Relaxed surfaces of SrKPtRh3Bi4 (P-1)

Miller indices refer to the conventional cell with roughly a = 4.8 Å, b = 9.7 Å, c = 10.4 Å, alpha = 88.0°, beta = 89.3°, gamma = 91.6°. A slab's termination, or an adsorbate's site, needn't be the most stable one. Unless it was free, the lattice is the bulk crystal's, which may come from another functional.

A (010) slab (8 Bi, 2 K, 2 Pt, 6 Rh and 2 Sr atoms), relaxed in RPBE:
20
Lattice="4.849 0 0 -0.0001 10.6673 0 0 0 23.8391" pbc="T T F"
Bi 1.208 0.886 7.791
K 1.21 7.711 7.961
Bi 3.635 4.783 8.101
Rh 1.21 3.543 8.37
Rh 3.632 10.551 8.657
Pt 1.21 10.262 10.276
Sr 3.636 2.087 10.601
Bi 1.212 4.861 10.711
Rh 3.636 6.146 10.674
Bi 3.635 8.925 10.829
Bi 1.214 0.685 13.011
Bi 3.637 4.75 13.128
Rh 1.213 3.464 13.165
Sr 1.212 7.524 13.238
Pt 3.638 10.017 13.564
Rh 1.216 9.727 15.182
Rh 3.638 6.067 15.469
Bi 1.213 4.828 15.738
K 3.638 1.9 15.878
Bi 3.641 8.725 16.048

A (010) slab with H added as an adsorbate (16 Bi, 1 H, 4 K, 4 Pt, 12 Rh and 4 Sr atoms), relaxed in RPBE with the first 20 atoms held:
41
Lattice="9.698 0 0 -0.0001 10.6673 0 0 0 23.8391" pbc="T T F"
Bi 1.208 0.886 6.541
Bi 6.057 0.886 6.541
K 1.21 7.711 6.711
K 6.059 7.711 6.711
Bi 3.635 4.783 6.851
Bi 8.484 4.783 6.851
Rh 1.21 3.543 7.12
Rh 6.059 3.543 7.12
Rh 3.632 10.551 7.407
Rh 8.481 10.551 7.407
Pt 1.21 10.262 9.026
Pt 6.059 10.262 9.026
Sr 3.636 2.087 9.351
Sr 8.485 2.087 9.351
Rh 3.636 6.146 9.424
Rh 8.485 6.146 9.424
Bi 1.212 4.861 9.461
Bi 6.061 4.861 9.461
Bi 3.635 8.925 9.579
Bi 8.484 8.925 9.579
Bi 1.21 0.654 11.771
Bi 6.058 0.664 11.759
Rh 1.211 3.427 11.91
Rh 6.059 3.443 11.907
Bi 3.634 4.727 11.878
Bi 8.485 4.725 11.877
Sr 1.21 7.533 12.025
Sr 6.06 7.544 12.008
Pt 3.615 9.979 12.345
Pt 8.502 9.981 12.345
Rh 6.056 9.792 13.966
Rh 1.207 9.823 14.126
Rh 3.63 6.085 14.198
Rh 8.487 6.084 14.196
Bi 1.209 4.815 14.447
Bi 6.058 4.83 14.459
K 3.609 1.896 14.679
K 8.511 1.897 14.68
Bi 3.648 8.726 14.83
Bi 8.466 8.725 14.829
H 1.206 9.866 15.737

A (010) slab with H added as an adsorbate (16 Bi, 1 H, 4 K, 4 Pt, 12 Rh and 4 Sr atoms), relaxed in RPBE with the first 20 atoms held:
41
Lattice="9.698 0 0 -0.0001 10.6673 0 0 0 23.8391" pbc="T T F"
Bi 1.208 0.886 6.541
Bi 6.057 0.886 6.541
K 1.21 7.711 6.711
K 6.059 7.711 6.711
Bi 3.635 4.783 6.851
Bi 8.484 4.783 6.851
Rh 1.21 3.543 7.12
Rh 6.059 3.543 7.12
Rh 3.632 10.551 7.407
Rh 8.481 10.551 7.407
Pt 1.21 10.262 9.026
Pt 6.059 10.262 9.026
Sr 3.636 2.087 9.351
Sr 8.485 2.087 9.351
Rh 3.636 6.146 9.424
Rh 8.485 6.146 9.424
Bi 1.212 4.861 9.461
Bi 6.061 4.861 9.461
Bi 3.635 8.925 9.579
Bi 8.484 8.925 9.579
Bi 1.23 0.699 11.768
Bi 6.077 0.652 11.759
Rh 6.056 3.416 11.878
Rh 1.2 3.471 11.939
Bi 3.638 4.732 11.89
Bi 8.464 4.748 11.877
Sr 1.235 7.514 12.015
Sr 6.051 7.498 11.994
Pt 3.647 10.005 12.33
Pt 8.529 9.985 12.306
Rh 6.132 9.689 13.923
Rh 1.242 9.777 13.953
Rh 8.349 6.018 14.227
Rh 3.435 6.106 14.219
H 2.06 6.922 14.429
Bi 1.063 4.715 14.513
Bi 5.926 4.771 14.474
K 3.597 1.917 14.632
K 8.356 1.844 14.655
Bi 8.551 8.657 14.78
Bi 3.69 8.804 14.851

A (010) slab with S added as an adsorbate (16 Bi, 4 K, 4 Pt, 12 Rh, 1 S and 4 Sr atoms), relaxed in RPBE with the first 20 atoms held:
41
Lattice="9.698 0 0 -0.0001 10.6673 0 0 0 23.8391" pbc="T T F"
Bi 1.208 0.886 6.541
Bi 6.057 0.886 6.541
K 1.21 7.711 6.711
K 6.059 7.711 6.711
Bi 3.635 4.783 6.851
Bi 8.484 4.783 6.851
Rh 1.21 3.543 7.12
Rh 6.059 3.543 7.12
Rh 3.632 10.551 7.407
Rh 8.481 10.551 7.407
Pt 1.21 10.262 9.026
Pt 6.059 10.262 9.026
Sr 3.636 2.087 9.351
Sr 8.485 2.087 9.351
Rh 3.636 6.146 9.424
Rh 8.485 6.146 9.424
Bi 1.212 4.861 9.461
Bi 6.061 4.861 9.461
Bi 3.635 8.925 9.579
Bi 8.484 8.925 9.579
Bi 6.063 0.717 11.701
Bi 1.214 0.599 11.835
Rh 1.213 3.344 11.822
Sr 1.213 7.482 11.832
Rh 6.062 3.492 11.904
Bi 3.63 4.779 11.947
Bi 8.493 4.78 11.948
Sr 6.061 7.627 12
Pt 3.64 9.954 12.347
Pt 8.488 9.953 12.347
Rh 6.064 9.948 13.943
Rh 1.216 9.462 14.005
Rh 3.277 6.271 14.203
Rh 8.851 6.271 14.203
Bi 1.214 4.345 14.401
Bi 6.062 5.049 14.377
K 3.829 1.938 14.63
K 8.296 1.939 14.63
S 1.215 7.261 14.936
Bi 3.814 8.882 14.941
Bi 8.315 8.882 14.941

A (010) slab with S added as an adsorbate (16 Bi, 4 K, 4 Pt, 12 Rh, 1 S and 4 Sr atoms), relaxed in RPBE with the first 20 atoms held:
41
Lattice="9.698 0 0 -0.0001 10.6673 0 0 0 23.8391" pbc="T T F"
Bi 1.208 0.886 6.541
Bi 6.057 0.886 6.541
K 1.21 7.711 6.711
K 6.059 7.711 6.711
Bi 3.635 4.783 6.851
Bi 8.484 4.783 6.851
Rh 1.21 3.543 7.12
Rh 6.059 3.543 7.12
Rh 3.632 10.551 7.407
Rh 8.481 10.551 7.407
Pt 1.21 10.262 9.026
Pt 6.059 10.262 9.026
Sr 3.636 2.087 9.351
Sr 8.485 2.087 9.351
Rh 3.636 6.146 9.424
Rh 8.485 6.146 9.424
Bi 1.212 4.861 9.461
Bi 6.061 4.861 9.461
Bi 3.635 8.925 9.579
Bi 8.484 8.925 9.579
Bi 6.029 0.666 11.73
Bi 1.284 0.656 11.784
Rh 1.209 3.423 11.898
Rh 6.084 3.424 11.877
Bi 3.644 4.69 11.868
Bi 8.502 4.728 11.865
Sr 6.089 7.522 11.972
Sr 1.294 7.578 12.136
Pt 8.568 9.982 12.273
Pt 3.651 9.947 12.486
Rh 6.195 9.785 13.904
Rh 1.06 9.95 14.141
Rh 3.658 6.018 14.19
Rh 8.507 6.026 14.215
Bi 6.084 4.766 14.436
Bi 1.233 4.799 14.454
K 8.548 1.874 14.736
K 3.701 1.904 14.805
Bi 8.484 8.655 14.777
Bi 3.994 8.609 14.932
S 2.16 10.14 16.105

A (010) slab (16 Bi, 4 K, 4 Pt, 12 Rh and 4 Sr atoms), relaxed in RPBE with the first 20 atoms held:
40
Lattice="9.698 0 0 -0.0001 10.6673 0 0 0 23.8391" pbc="T T F"
Bi 1.208 0.886 6.541
Bi 6.057 0.886 6.541
K 1.21 7.711 6.711
K 6.059 7.711 6.711
Bi 3.635 4.783 6.851
Bi 8.484 4.783 6.851
Rh 1.21 3.543 7.12
Rh 6.059 3.543 7.12
Rh 3.632 10.551 7.407
Rh 8.481 10.551 7.407
Pt 1.21 10.262 9.026
Pt 6.059 10.262 9.026
Sr 3.636 2.087 9.351
Sr 8.485 2.087 9.351
Rh 3.636 6.146 9.424
Rh 8.485 6.146 9.424
Bi 1.212 4.861 9.461
Bi 6.061 4.861 9.461
Bi 3.635 8.925 9.579
Bi 8.484 8.925 9.579
Bi 1.212 0.681 11.768
Bi 6.061 0.68 11.764
Rh 1.212 3.455 11.922
Rh 6.061 3.458 11.921
Bi 3.636 4.745 11.881
Bi 8.486 4.746 11.882
Sr 1.212 7.509 11.997
Sr 6.06 7.512 11.985
Pt 3.633 9.995 12.312
Pt 8.489 9.994 12.312
Rh 1.212 9.712 13.935
Rh 6.061 9.713 13.927
Rh 3.633 6.05 14.231
Rh 8.488 6.051 14.231
Bi 1.212 4.798 14.493
Bi 6.061 4.803 14.487
K 3.647 1.888 14.642
K 8.475 1.889 14.642
Bi 3.643 8.71 14.798
Bi 8.479 8.711 14.798
